Relaxed crystal structures

CuHf2V6O18 (P-1), relaxed in HSE06:
{"group": "P-1", "cell": {"a": 6.514, "b": 7.296, "c": 7.52, "alpha": 93.32, "beta": 99.31, "gamma": 100.95}, "sites": [["Cu", "1a", 0, 0, 0], ["Hf", "2i", 0.0572, 0.3681, 0.6807], ["V", "2i", 0.3153, 0.4169, 0.0911], ["V", "2i", 0.3179, 0.0866, 0.425], ["V", "2i", 0.3273, 0.7832, 0.7743], ["O", "2i", 0.1048, 0.9252, 0.3542], ["O", "2i", 0.1201, 0.2517, 0.93], ["O", "2i", 0.1286, 0.6362, 0.5899], ["O", "2i", 0.197, 0.5462, 0.2145], ["O", "2i", 0.2247, 0.8934, 0.9204], ["O", "2i", 0.2704, 0.268, 0.5461], ["O", "2i", 0.3606, 0.5377, 0.8695], ["O", "2i", 0.3725, 0.2097, 0.2214], ["O", "2i", 0.4196, 0.9695, 0.6206]]}

CuHf3V8O24 (P-1), relaxed in HSE06:
{"group": "P-1", "cell": {"a": 10.221, "b": 6.852, "c": 6.963, "alpha": 89.39, "beta": 97.31, "gamma": 88.96}, "sites": [["Cu", "1a", 0, 0, 0], ["Hf", "1c", 0, 0.5, 0], ["Hf", "2i", 0.5005, 0.2478, 0.0007], ["V", "2i", 0.2463, 0.008, 0.6851], ["V", "2i", 0.2535, 0.5099, 0.6773], ["V", "2i", 0.2459, 0.2561, 0.3239], ["V", "2i", 0.2369, 0.7622, 0.3151], ["O", "2i", 0.1176, 0.0014, 0.7996], ["O", "2i", 0.1145, 0.517, 0.7759], ["O", "2i", 0.3884, 0.2451, 0.2354], ["O", "2i", 0.3719, 0.7582, 0.206], ["O", "2i", 0.1924, 0.0214, 0.3928], ["O", "2i", 0.2074, 0.5048, 0.4001], ["O", "2i", 0.3, 0.256, 0.6075], ["O", "2i", 0.2957, 0.7615, 0.5972], ["O", "2i", 0.3957, 0.0057, 0.8815], ["O", "2i", 0.3977, 0.5025, 0.8781], ["O", "2i", 0.132, 0.2895, 0.1277], ["O", "2i", 0.0925, 0.7505, 0.1245]]}

CuHf3V8O24 (P-1), relaxed in PBE0:
{"group": "P-1", "cell": {"a": 10.217, "b": 6.848, "c": 6.964, "alpha": 89.39, "beta": 97.3, "gamma": 88.93}, "sites": [["Cu", "1a", 0, 0, 0], ["Hf", "1c", 0, 0.5, 0], ["Hf", "2i", 0.5002, 0.2477, 0.0004], ["V", "2i", 0.2462, 0.008, 0.6852], ["V", "2i", 0.2534, 0.5099, 0.6773], ["V", "2i", 0.246, 0.256, 0.324], ["V", "2i", 0.2369, 0.7622, 0.3151], ["O", "2i", 0.1174, 0.0012, 0.7996], ["O", "2i", 0.1144, 0.5173, 0.7757], ["O", "2i", 0.3887, 0.2449, 0.236], ["O", "2i", 0.372, 0.7581, 0.2063], ["O", "2i", 0.1922, 0.0215, 0.3931], ["O", "2i", 0.207, 0.5046, 0.4001], ["O", "2i", 0.3003, 0.256, 0.6083], ["O", "2i", 0.2957, 0.7615, 0.5965], ["O", "2i", 0.3955, 0.0055, 0.8818], ["O", "2i", 0.3976, 0.5028, 0.8782], ["O", "2i", 0.1325, 0.2893, 0.1275], ["O", "2i", 0.0923, 0.7507, 0.1242]]}

CuHf3V8O24 (P-1), relaxed in HSE06:
{"group": "P-1", "cell": {"a": 7.379, "b": 9.9, "c": 7.689, "alpha": 108.1, "beta": 113.35, "gamma": 75.24}, "sites": [["Cu", "1a", 0, 0, 0], ["Hf", "1e", 0.5, 0.5, 0], ["Hf", "2i", 0.2473, 0.2555, -0.0139], ["V", "2i", 0.2387, 0.7835, 0.3022], ["V", "2i", 0.513, 0.0211, 0.3164], ["V", "2i", 0.7738, 0.2633, 0.3244], ["V", "2i", 0.0162, 0.5193, 0.3235], ["O", "2i", 0.3828, 0.6529, 0.2003], ["O", "2i", 0.6649, 0.8808, 0.2451], ["O", "2i", 0.9029, 0.1415, 0.2048], ["O", "2i", 0.156, 0.3916, 0.2113], ["O", "2i", 0.0081, 0.8415, 0.1106], ["O", "2i", 0.3643, 0.0804, 0.118], ["O", "2i", 0.5323, 0.3296, 0.1306], ["O", "2i", 0.7774, 0.5736, 0.1258], ["O", "2i", 0.3417, 0.964, 0.3752], ["O", "2i", 0.6304, 0.1819, 0.4191], ["O", "2i", 0.8526, 0.447, 0.399], ["O", "2i", 0.0835, 0.7044, 0.383]]}

CuHf3V8O24 (P-1), relaxed in HSE06:
{"group": "P-1", "cell": {"a": 7.346, "b": 9.879, "c": 7.776, "alpha": 63.71, "beta": 75.93, "gamma": 75.37}, "sites": [["Cu", "1a", 0, 0, 0], ["Hf", "1e", 0.5, 0.5, 0], ["Hf", "2i", 0.2529, 0.2592, 0.9804], ["V", "2i", 0.0935, 0.6194, 0.3187], ["V", "2i", 0.3473, 0.8673, 0.3236], ["V", "2i", 0.6095, 0.1082, 0.3103], ["V", "2i", 0.8573, 0.3532, 0.3211], ["O", "2i", 0.2887, 0.5446, 0.2101], ["O", "2i", 0.5411, 0.7706, 0.2447], ["O", "2i", 0.8008, 0.0402, 0.1969], ["O", "2i", 0.0526, 0.2824, 0.2087], ["O", "2i", 0.9569, 0.7734, 0.1272], ["O", "2i", 0.2797, 0.0194, 0.1239], ["O", "2i", 0.4703, 0.2679, 0.1169], ["O", "2i", 0.7213, 0.5118, 0.1262], ["O", "2i", 0.1498, 0.7662, 0.3931], ["O", "2i", 0.4008, 0.9963, 0.4064], ["O", "2i", 0.6551, 0.2506, 0.3896], ["O", "2i", 0.9045, 0.4943, 0.3997]]}

CuHf3V8O24 (P-1), relaxed in HSE06:
{"group": "P-1", "cell": {"a": 7.844, "b": 7, "c": 9.367, "alpha": 79.63, "beta": 72.21, "gamma": 75.64}, "sites": [["Cu", "1a", 0, 0, 0], ["Hf", "1c", 0, 0.5, 0], ["Hf", "2i", 0.5456, 0.2353, 0.4994], ["V", "2i", 0.4178, 0.171, 0.9038], ["V", "2i", 0.4001, 0.6738, 0.9084], ["V", "2i", 0.0793, 0.0779, 0.6095], ["V", "2i", 0.0861, 0.5802, 0.5945], ["O", "2i", 0.4776, 0.6953, 0.7228], ["O", "2i", 0.5418, 0.1795, 0.7279], ["O", "2i", 0.1518, 0.7179, 0.9684], ["O", "2i", 0.2004, 0.2647, 0.9042], ["O", "2i", 0.3987, 0.92, -0.0254], ["O", "2i", 0.4205, 0.3934, 0.9799], ["O", "2i", -0.0021, 0.039, 0.7917], ["O", "2i", -0.0203, 0.588, 0.7792], ["O", "2i", 0.3359, 0.0544, 0.5627], ["O", "2i", 0.3372, 0.5003, 0.5518], ["O", "2i", 0.0655, 0.3418, 0.537], ["O", "2i", 0.1417, 0.8443, 0.5097]]}

ZnHf3V8O24 (P-1), relaxed in HSE06:
{"group": "P-1", "cell": {"a": 7.29, "b": 9.879, "c": 7.789, "alpha": 108.39, "beta": 112.21, "gamma": 76.18}, "sites": [["Zn", "1a", 0, 0, 0], ["Hf", "1e", 0.5, 0.5, 0], ["Hf", "2i", 0.2446, 0.2555, -0.0152], ["V", "2i", 0.2443, 0.7825, 0.3096], ["V", "2i", 0.4967, 0.0251, 0.3088], ["V", "2i", 0.7638, 0.269, 0.3237], ["V", "2i", 0.0148, 0.5204, 0.325], ["O", "2i", 0.3847, 0.653, 0.2013], ["O", "2i", 0.6495, 0.8872, 0.2318], ["O", "2i", 0.8964, 0.1483, 0.2078], ["O", "2i", 0.1502, 0.3921, 0.2083], ["O", "2i", 0.0155, 0.8371, 0.1211], ["O", "2i", 0.3368, 0.0795, 0.115], ["O", "2i", 0.5278, 0.3326, 0.1292], ["O", "2i", 0.7797, 0.5766, 0.1288], ["O", "2i", 0.3357, 0.9676, 0.3806], ["O", "2i", 0.6106, 0.1874, 0.4141], ["O", "2i", 0.8451, 0.4542, 0.4029], ["O", "2i", 0.0911, 0.7049, 0.3948]]}

PdHf3V8O24 (P-1), relaxed in HSE06:
{"group": "P-1", "cell": {"a": 7.413, "b": 9.852, "c": 7.799, "alpha": 63.61, "beta": 75.59, "gamma": 75.3}, "sites": [["Pd", "1a", 0, 0, 0], ["Hf", "1e", 0.5, 0.5, 0], ["Hf", "2i", 0.2546, 0.2591, 0.9821], ["V", "2i", 0.0937, 0.6204, 0.3195], ["V", "2i", 0.3538, 0.8649, 0.3238], ["V", "2i", 0.605, 0.1103, 0.3119], ["V", "2i", 0.8551, 0.3524, 0.3212], ["O", "2i", 0.288, 0.5477, 0.2086], ["O", "2i", 0.5459, 0.7639, 0.25], ["O", "2i", 0.7954, 0.0423, 0.1985], ["O", "2i", 0.048, 0.28, 0.2083], ["O", "2i", 0.9539, 0.7734, 0.129], ["O", "2i", 0.3008, 0.019, 0.1222], ["O", "2i", 0.4663, 0.2691, 0.1181], ["O", "2i", 0.7218, 0.5113, 0.1247], ["O", "2i", 0.1539, 0.7675, 0.3919], ["O", "2i", 0.4008, 0.9955, 0.4091], ["O", "2i", 0.6503, 0.2544, 0.3883], ["O", "2i", 0.908, 0.4922, 0.3994]]}

CuHf3V8O24 (P-1), relaxed in HSE06:
{"group": "P-1", "cell": {"a": 7.235, "b": 10.316, "c": 7.893, "alpha": 62.6, "beta": 80.84, "gamma": 105.45}, "sites": [["Cu", "1a", 0, 0, 0], ["Hf", "1e", 0.5, 0.5, 0], ["Hf", "2i", 0.7451, 0.2656, 0.958], ["V", "2i", 0.2769, 0.9161, 0.2872], ["V", "2i", 0.0241, 0.159, 0.3211], ["V", "2i", 0.7763, 0.3928, 0.3431], ["V", "2i", 0.5504, 0.6597, 0.3162], ["O", "2i", 0.5, 0.0638, 0.1924], ["O", "2i", 0.2453, 0.303, 0.2458], ["O", "2i", 1.0019, 0.5344, 0.2586], ["O", "2i", 0.7658, 0.8085, 0.2197], ["O", "2i", 0.1771, 0.8953, 0.0996], ["O", "2i", 0.9525, 0.2073, 0.1191], ["O", "2i", 0.7044, 0.3941, 0.1222], ["O", "2i", 0.4731, 0.6428, 0.1093], ["O", "2i", 0.0673, 0.9851, 0.365], ["O", "2i", 0.8175, 0.2026, 0.4284], ["O", "2i", 0.5686, 0.4567, 0.3948], ["O", "2i", 0.323, 0.7256, 0.3377]]}

CuHf3V8O24 (P-1), relaxed in HSE06:
{"group": "P-1", "cell": {"a": 5.442, "b": 13.251, "c": 6.666, "alpha": 84.38, "beta": 101.24, "gamma": 91.34}, "sites": [["Cu", "1a", 0, 0, 0], ["Hf", "1e", 0.5, 0.5, 0], ["Hf", "2i", 0.2414, 0.2578, 0.9562], ["V", "2i", 0.2852, 0.8183, 0.3055], ["V", "2i", 0.5927, 0.0602, 0.319], ["V", "2i", 0.8583, 0.3065, 0.3269], ["V", "2i", 0.079, 0.5588, 0.323], ["O", "2i", 0.5386, 0.766, 0.2521], ["O", "2i", 0.8226, 0.0146, 0.2351], ["O", "2i", 0.0929, 0.2783, 0.2212], ["O", "2i", 0.3393, 0.528, 0.2483], ["O", "2i", 0.0338, 0.8577, 0.0914], ["O", "2i", 0.4142, 0.1247, 0.1191], ["O", "2i", 0.5823, 0.3436, 0.1187], ["O", "2i", 0.8162, 0.5858, 0.1021], ["O", "2i", 0.3835, 0.9544, 0.3697], ["O", "2i", 0.7183, 0.1835, 0.4153], ["O", "2i", 0.8852, 0.4429, 0.3885], ["O", "2i", 0.0565, 0.7028, 0.3427]]}
